Relaxed surfaces of Ru2TaAl (Fm-3m)

Miller indices refer to the conventional cell with roughly a = 6.1 Å. A slab's termination, or an adsorbate's site, needn't be the most stable one. Unless it was free, the lattice is the bulk crystal's, which may come from another functional.

A (110) slab (4 Al, 8 Ru and 4 Ta atoms), relaxed in RPBE:
16
Lattice="4.3945 0 0 0 6.2147 0 0 0 21.4917" pbc="T T F"
Al 0 3.107 7.341
Ta 0 0 7.521
Ru 2.197 1.587 7.541
Ru 2.197 4.628 7.541
Al 2.197 0 9.625
Ru 0 1.546 9.64
Ta 2.197 3.107 9.618
Ru 0 4.669 9.64
Ta 0 0 11.874
Ru 2.197 1.561 11.851
Al 0 3.107 11.866
Ru 2.197 4.654 11.851
Ru 0 1.521 13.951
Ta 2.197 3.107 13.971
Ru 0 4.694 13.951
Al 2.197 0 14.151

A (110) slab with C added as an adsorbate (8 Al, 1 C, 16 Ru and 8 Ta atoms), relaxed in RPBE with the first 16 atoms held:
33
Lattice="4.3945 6.2147 0 -4.3945 6.2147 0 0 0 21.4917" pbc="T T F"
Al 0 3.107 6.091
Al 0 9.322 6.091
Ta 0 0 6.271
Ru -2.197 4.628 6.291
Ru 2.197 4.628 6.291
Ta 0 6.215 6.271
Ru -2.197 7.802 6.291
Ru 2.197 7.802 6.291
Ru 0 1.546 8.39
Ta -2.197 3.107 8.368
Ta 2.197 3.107 8.368
Ru 0 4.669 8.39
Al -2.197 6.215 8.375
Al 2.197 6.215 8.375
Ru 0 7.761 8.39
Ru 0 10.883 8.39
Al 0 3.107 10.574
Ru -2.174 4.653 10.617
Ru 2.174 4.653 10.617
Ta 0 6.255 10.583
Ru -2.22 7.776 10.617
Ru 2.22 7.776 10.617
Al 0 9.322 10.624
Ta 0 12.389 10.583
Ru -0.001 1.562 12.74
Ru -0.001 4.652 12.74
Ru -0.001 7.731 12.699
Ru 0 10.914 12.699
Ta -2.155 9.322 12.799
Ta 2.154 9.322 12.799
Al -2.198 6.215 12.858
Al 2.197 6.214 12.858
C 0 3.107 13.861

A (110) slab with C added as an adsorbate (8 Al, 1 C, 16 Ru and 8 Ta atoms), relaxed in RPBE with the first 16 atoms held:
33
Lattice="4.3945 6.2147 0 -4.3945 6.2147 0 0 0 21.4917" pbc="T T F"
Al 0 3.107 6.091
Al 0 9.322 6.091
Ta 0 0 6.271
Ru -2.197 4.628 6.291
Ru 2.197 4.628 6.291
Ta 0 6.215 6.271
Ru -2.197 7.802 6.291
Ru 2.197 7.802 6.291
Ru 0 1.546 8.39
Ta -2.197 3.107 8.368
Ta 2.197 3.107 8.368
Ru 0 4.669 8.39
Al -2.197 6.215 8.375
Al 2.197 6.215 8.375
Ru 0 7.761 8.39
Ru 0 10.883 8.39
Al 0.001 3.149 10.59
Ru -2.228 4.651 10.626
Ru 2.231 4.651 10.626
Ta -4.393 6.215 10.563
Ta 0.001 6.215 10.63
Ru -2.228 7.778 10.626
Ru 2.231 7.779 10.626
Al 0.001 9.281 10.59
Ta -2.196 3.108 12.74
Ru 0.002 4.69 12.703
Ru 0.002 7.74 12.703
Ta -2.196 9.322 12.74
Ru 0.001 1.5 12.795
Ru 0.001 10.929 12.795
Al -2.125 6.215 12.949
Al 2.129 6.215 12.952
C 4.393 6.215 13.918

A (110) slab with O added as an adsorbate (8 Al, 1 O, 16 Ru and 8 Ta atoms), relaxed in RPBE with the first 16 atoms held:
33
Lattice="4.3945 6.2147 0 -4.3945 6.2147 0 0 0 21.4917" pbc="T T F"
Al 0 3.107 6.091
Al 0 9.322 6.091
Ta 0 0 6.271
Ru -2.197 4.628 6.291
Ru 2.197 4.628 6.291
Ta 0 6.215 6.271
Ru -2.197 7.802 6.291
Ru 2.197 7.802 6.291
Ru 0 1.546 8.39
Ta -2.197 3.107 8.368
Ta 2.197 3.107 8.368
Ru 0 4.669 8.39
Al -2.197 6.215 8.375
Al 2.197 6.215 8.375
Ru 0 7.761 8.39
Ru 0 10.883 8.39
Al 0.014 3.105 10.613
Ru 2.202 4.64 10.604
Ru -2.196 4.662 10.591
Ta -4.389 6.219 10.625
Ta 0.002 6.218 10.617
Ru -2.196 7.769 10.558
Ru 2.194 7.779 10.596
Al -0.008 9.324 10.618
Ru 0.006 1.548 12.689
Ru -0.111 4.672 12.682
Ru -0.007 7.737 12.688
Ta 2.184 9.335 12.726
Ru 0.073 10.896 12.695
Ta -2.189 9.307 12.798
Al -2.213 6.227 12.873
Al 2.196 6.239 12.903
O 2.508 4.672 13.934

A (110) slab with O added as an adsorbate (8 Al, 1 O, 16 Ru and 8 Ta atoms), relaxed in RPBE with the first 16 atoms held:
33
Lattice="4.3945 6.2147 0 -4.3945 6.2147 0 0 0 21.4917" pbc="T T F"
Al 0 3.107 6.091
Al 0 9.322 6.091
Ta 0 0 6.271
Ru -2.197 4.628 6.291
Ru 2.197 4.628 6.291
Ta 0 6.215 6.271
Ru -2.197 7.802 6.291
Ru 2.197 7.802 6.291
Ru 0 1.546 8.39
Ta -2.197 3.107 8.368
Ta 2.197 3.107 8.368
Ru 0 4.669 8.39
Al -2.197 6.215 8.375
Al 2.197 6.215 8.375
Ru 0 7.761 8.39
Ru 0 10.883 8.39
Ta 0.002 0.01 10.619
Al -0.004 3.107 10.609
Ru -2.198 4.653 10.602
Ru 2.194 4.661 10.596
Ta 0.002 6.205 10.619
Ru -2.201 7.769 10.596
Ru 2.196 7.776 10.602
Al 0.006 9.322 10.603
Ru 0.063 1.595 12.726
Ru 0.063 4.62 12.726
Ru -0.008 7.706 12.694
Ta -2.12 9.322 12.717
Ru -0.008 10.938 12.694
Ta 2.113 9.322 12.797
Al -2.211 6.235 12.857
Al 2.184 6.194 12.857
O -0.881 3.107 14.088
